Relaxed structures: P4mm PbTiO3(100) on F-43m ZnTe(110)

3 cells of PbTiO3(100) on 2 of ZnTe(110), with [001] along [1-10]; the film is strained by +4.2% and +4.1% in the plane and −2.9% along its normal. The learned potential PET-MAD placed the film on the substrate, for up to three pairs of terminations. DFT then relaxed up to 6 Å on each side of the interface, with the rest of the substrate held and the rest of the film rigid, and the same atoms of each slab alone.

The strained slab of P4mm PbTiO3(100) alone (45 O, 15 Pb and 15 Ti atoms), relaxed in r2SCAN+rVV10:
75
Lattice="4.303 0 0 0 12.1707 0 0 0 30.24" pbc="T T F"
O 2.105 2.742 6.61
O 2.135 6.967 6.645
O 0.083 4.787 6.665
O 2.143 10.921 6.665
Ti 1.811 0.64 6.819
O 0.078 0.691 6.774
Ti 1.827 4.558 6.772
Ti 1.823 8.819 6.823
O 0.06 8.888 6.777
Pb 3.886 6.725 8.208
Pb 3.846 10.784 8.42
O 2.185 4.775 8.528
O 2.19 0.771 8.593
Pb 3.819 2.641 8.609
O 2.182 8.913 8.599
Ti 1.792 0.582 10.513
O 0.03 0.748 10.465
O 2.176 2.799 10.455
O 0.052 4.743 10.463
Ti 1.798 4.717 10.49
O 2.112 6.802 10.482
Ti 1.786 8.676 10.5
O 0.041 8.809 10.492
O 2.113 10.91 10.497
O 2.217 0.771 12.363
Pb 3.757 2.621 12.359
O 2.217 4.828 12.363
Pb 3.757 6.678 12.359
O 2.217 8.885 12.363
Pb 3.757 10.735 12.359
Ti 1.792 0.606 14.253
O 0.038 0.765 14.255
O 2.14 2.783 14.254
Ti 1.792 4.662 14.253
O 0.038 4.822 14.255
O 2.14 6.839 14.254
Ti 1.792 8.719 14.253
O 0.038 8.879 14.255
O 2.14 10.896 14.254
O 2.217 0.771 16.147
Pb 3.757 2.621 16.143
O 2.217 4.828 16.147
Pb 3.757 6.678 16.143
O 2.217 8.885 16.147
Pb 3.757 10.735 16.143
Ti 1.792 0.606 18.037
O 0.038 0.765 18.039
O 2.14 2.783 18.038
Ti 1.792 4.662 18.037
O 0.038 4.822 18.039
O 2.14 6.839 18.038
Ti 1.792 8.719 18.037
O 0.038 8.879 18.039
O 2.14 10.896 18.038
O 2.228 0.764 19.913
Pb 3.737 2.635 19.887
O 2.228 4.821 19.913
Pb 3.737 6.692 19.887
O 2.228 8.877 19.913
Pb 3.737 10.749 19.887
O 2.174 2.767 21.821
O 2.174 6.824 21.821
O 2.174 10.881 21.821
Ti 1.79 0.658 21.863
O 0.021 0.797 21.862
Ti 1.79 4.715 21.863
O 0.021 4.854 21.862
Ti 1.79 8.772 21.863
O 0.021 8.911 21.862
Pb 3.616 2.563 23.601
Pb 3.616 6.62 23.601
Pb 3.616 10.677 23.601
O 2.24 0.748 23.653
O 2.24 4.805 23.653
O 2.24 8.862 23.653

The interface (45 O, 15 Pb, 18 Te, 15 Ti and 18 Zn atoms), relaxed in r2SCAN+rVV10:
111
Lattice="4.303 0 0 0 12.1707 0 0 0 50.4" pbc="T T F"
Te 2.148 4.4 6.552
Te 2.148 10.485 6.552
Zn 4.298 5.62 7.28
Zn 4.298 11.705 7.28
Zn 2.15 3.059 8.813
Zn 2.15 9.144 8.813
Te 4.3 1.528 8.917
Te 4.3 7.613 8.917
Te 2.152 4.547 11.021
Te 2.152 10.633 11.021
Zn 0.001 6.075 11.064
Zn 0.001 12.16 11.064
Te 0 1.521 13.187
Zn 2.151 3.043 13.187
Te 0 7.607 13.187
Zn 2.151 9.128 13.187
Zn 0 0 15.338
Te 2.151 4.564 15.338
Zn 0 6.085 15.338
Te 2.151 10.649 15.338
Te 0 1.521 17.49
Zn 2.151 3.043 17.49
Te 0 7.607 17.49
Zn 2.151 9.128 17.49
Zn 0.006 6.038 19.585
Te 2.157 10.726 19.574
Zn 0.004 0.093 19.741
Te 2.157 4.524 19.656
Zn 2.149 2.826 21.701
Te 0.021 7.682 21.686
Zn 2.173 9.195 21.656
Te 4.302 1.383 22.021
Zn 0.037 5.672 23.258
Te 2.192 4.427 23.9
Te 2.136 10.533 23.921
Zn 4.271 11.587 24.85
O 0.23 12.113 26.668
Pb 1.7 1.884 26.828
O 0.327 3.843 26.894
Pb 1.751 5.704 26.916
O 0.366 7.801 26.906
Pb 1.923 9.54 27.015
O 0.215 9.937 28.633
Ti 4.175 11.898 28.571
O 2.427 11.961 28.597
O 0.283 1.778 28.676
O 2.401 3.755 28.669
Ti 4.174 3.758 28.695
Ti 4.201 7.743 28.701
O 2.421 7.81 28.723
O 0.219 5.804 28.782
Pb 1.815 1.789 30.593
O 0.326 3.759 30.608
O 0.344 7.865 30.602
Pb 1.783 9.982 30.597
O 0.289 11.91 30.553
Pb 1.84 5.864 30.651
O 0.226 1.74 32.47
O 2.428 3.757 32.471
Ti 4.181 3.917 32.469
O 0.226 5.797 32.47
O 2.428 7.814 32.471
Ti 4.181 7.974 32.469
O 0.226 9.854 32.47
O 2.428 11.871 32.471
Ti 4.181 12.031 32.469
Pb 1.844 1.902 34.36
O 0.304 3.752 34.363
Pb 1.844 5.958 34.36
O 0.304 7.809 34.363
Pb 1.844 10.015 34.36
O 0.304 11.866 34.363
O 0.226 1.74 36.254
O 2.428 3.757 36.255
Ti 4.181 3.917 36.254
O 0.226 5.797 36.254
O 2.428 7.814 36.255
Ti 4.181 7.974 36.254
O 0.226 9.854 36.254
O 2.428 11.871 36.255
Ti 4.181 12.031 36.254
Pb 1.844 1.902 38.144
O 0.304 3.752 38.148
Pb 1.844 5.958 38.144
O 0.304 7.809 38.148
Pb 1.844 10.015 38.144
O 0.304 11.866 38.148
O 0.225 1.743 40.024
O 2.433 3.814 40.023
Ti 4.179 3.925 40.007
O 0.225 5.8 40.024
O 2.433 7.871 40.023
Ti 4.179 7.982 40.007
O 0.225 9.857 40.024
O 2.433 11.928 40.023
Ti 4.179 12.039 40.007
O 0.272 3.761 41.928
O 0.272 7.817 41.928
O 0.272 11.874 41.928
Pb 1.908 1.864 42.092
Pb 1.908 5.921 42.092
Pb 1.908 9.978 42.092
Ti 4.191 3.907 43.697
Ti 4.191 7.964 43.697
Ti 4.191 12.021 43.697
O 2.445 3.8 43.761
O 2.445 7.857 43.761
O 2.445 11.914 43.761
O 0.192 1.713 43.856
O 0.192 5.77 43.856
O 0.192 9.826 43.856

The strained slab of P4mm PbTiO3(100) alone (45 O, 15 Pb and 15 Ti atoms), relaxed in r2SCAN+rVV10:
75
Lattice="4.303 0 0 0 12.1707 0 0 0 30.24" pbc="T T F"
O 0.308 3.769 6.621
O 0.308 7.826 6.621
O 0.308 11.884 6.621
Pb 1.696 1.97 6.675
Pb 1.696 6.026 6.675
Pb 1.696 10.083 6.676
O 2.4 3.714 8.407
Ti 4.175 3.866 8.411
O 2.399 7.772 8.407
Ti 4.174 7.923 8.411
O 2.399 11.829 8.407
Ti 4.174 11.98 8.411
O 0.256 1.752 8.46
O 0.256 5.809 8.46
O 0.256 9.866 8.461
Pb 1.819 1.887 10.391
O 0.307 3.76 10.357
Pb 1.819 5.944 10.391
O 0.307 7.817 10.357
Pb 1.819 10.001 10.39
O 0.307 11.873 10.357
O 0.22 1.739 12.236
O 2.422 3.756 12.237
Ti 4.175 3.916 12.235
O 0.22 5.795 12.236
O 2.422 7.813 12.237
Ti 4.175 7.972 12.235
O 0.22 9.852 12.236
O 2.422 11.87 12.237
Ti 4.175 12.029 12.235
Pb 1.838 1.9 14.125
O 0.298 3.75 14.129
Pb 1.838 5.957 14.125
O 0.298 7.807 14.129
Pb 1.838 10.014 14.125
O 0.298 11.864 14.129
O 0.22 1.739 16.02
O 2.422 3.756 16.021
Ti 4.175 3.916 16.019
O 0.22 5.795 16.02
O 2.422 7.813 16.021
Ti 4.175 7.972 16.019
O 0.22 9.852 16.02
O 2.422 11.87 16.021
Ti 4.175 12.029 16.019
Pb 1.838 1.9 17.91
O 0.298 3.75 17.913
Pb 1.838 5.957 17.91
O 0.298 7.807 17.913
Pb 1.838 10.014 17.91
O 0.298 11.864 17.913
O 0.219 1.742 19.79
O 2.427 3.813 19.789
Ti 4.174 3.924 19.772
O 0.219 5.799 19.79
O 2.427 7.87 19.789
Ti 4.174 7.981 19.772
O 0.219 9.855 19.79
O 2.427 11.926 19.789
Ti 4.174 12.038 19.772
O 0.266 3.759 21.694
O 0.266 7.816 21.694
O 0.266 11.873 21.694
Pb 1.902 1.862 21.858
Pb 1.902 5.919 21.858
Pb 1.902 9.976 21.858
O 2.439 3.798 23.527
Ti 4.185 3.905 23.463
O 2.439 7.855 23.527
Ti 4.185 7.962 23.463
O 2.439 11.912 23.527
Ti 4.185 12.019 23.463
O 0.186 1.711 23.621
O 0.186 5.768 23.621
O 0.186 9.825 23.621
